Relaxed crystal structures

Ta4Nb2C5 (R-3m), relaxed in r2SCAN:
{"group": "R-3m", "cell": {"a": 3.147, "c": 45.816}, "sites": [["Nb", "6c", 0, 0, 0.3609], ["Ta", "6c", 0, 0, 0.0854], ["Ta", "6c", 0, 0, 0.8066], ["C", "3a", 0, 0, 0], ["C", "6c", 0, 0, 0.7239], ["C", "6c", 0, 0, 0.447]]}

W4Re2C5 (R3m), relaxed in r2SCAN:
{"group": "R3m", "cell": {"a": 2.89, "c": 49.047}, "sites": [["W", "3a", 0, 0, 0.0292], ["W", "3a", 0, 0, 0.9713], ["W", "3a", 0, 0, 0.0872], ["W", "3a", 0, 0, 0.9132], ["Re", "3a", 0, 0, 0.1443], ["Re", "3a", 0, 0, 0.856], ["C", "3a", 0, 0, 0.6669], ["C", "3a", 0, 0, 0.7252], ["C", "3a", 0, 0, 0.6087], ["C", "3a", 0, 0, 0.7839], ["C", "3a", 0, 0, 0.5504]]}

W4Re2C5 (P63/mmc), no spin, relaxed in r2SCAN:
{"group": "P6_3/mmc", "cell": {"a": 2.891, "c": 32.602}, "sites": [["W", "4f", "1/3", "2/3", 0.7064], ["W", "4f", "1/3", "2/3", 0.6191], ["Re", "4f", "1/3", "2/3", 0.533], ["C", "2c", "1/3", "2/3", 0.25], ["C", "4f", "1/3", "2/3", 0.1624], ["C", "4f", "1/3", "2/3", 0.0745]]}

Ta4Be2C5 (P-3m1), relaxed in r2SCAN:
{"group": "P-3m1", "cell": {"a": 3.139, "c": 12.878}, "sites": [["Ta", "2d", "1/3", "2/3", 0.1036], ["Ta", "2c", 0, 0, 0.2967], ["Be", "2d", "1/3", "2/3", 0.5505], ["C", "1a", 0, 0, 0], ["C", "2d", "1/3", "2/3", 0.7994], ["C", "2d", "1/3", "2/3", 0.4067]]}

Ta4Al2C5 (P-3m1), relaxed in PBEsol:
{"group": "P-3m1", "cell": {"a": 3.122, "c": 14.818}, "sites": [["Ta", "2d", "1/3", "2/3", 0.0891], ["Ta", "2c", 0, 0, 0.2575], ["Al", "2d", "1/3", "2/3", 0.5806], ["C", "1a", 0, 0, 0], ["C", "2d", "1/3", "2/3", 0.8268], ["C", "2d", "1/3", "2/3", 0.35]]}

Ta4Si2C5 (R-3m), relaxed in PBEsol:
{"group": "R-3m", "cell": {"a": 3.091, "c": 44.803}, "sites": [["Ta", "6c", 0, 0, 0.6966], ["Ta", "6c", 0, 0, 0.0844], ["Si", "6c", 0, 0, 0.4729], ["C", "3a", 0, 0, 0], ["C", "6c", 0, 0, 0.3913], ["C", "6c", 0, 0, 0.7898]]}

Ta4Be2C5 (P-3m1), relaxed in r2SCAN:
{"group": "P-3m1", "cell": {"a": 3.14, "c": 25.699}, "sites": [["Ta", "2d", "1/3", "2/3", 0.0513], ["Ta", "2c", 0, 0, 0.1497], ["Ta", "2d", "1/3", "2/3", 0.7471], ["Ta", "2d", "1/3", "2/3", 0.3499], ["Be", "2c", 0, 0, 0.4267], ["Be", "2d", "1/3", "2/3", 0.5239], ["C", "1a", 0, 0, 0], ["C", "2d", "1/3", "2/3", 0.8994], ["C", "2d", "1/3", "2/3", 0.2012], ["C", "2c", 0, 0, 0.3017], ["C", "2d", "1/3", "2/3", 0.595], ["C", "1b", 0, 0, 0.5]]}
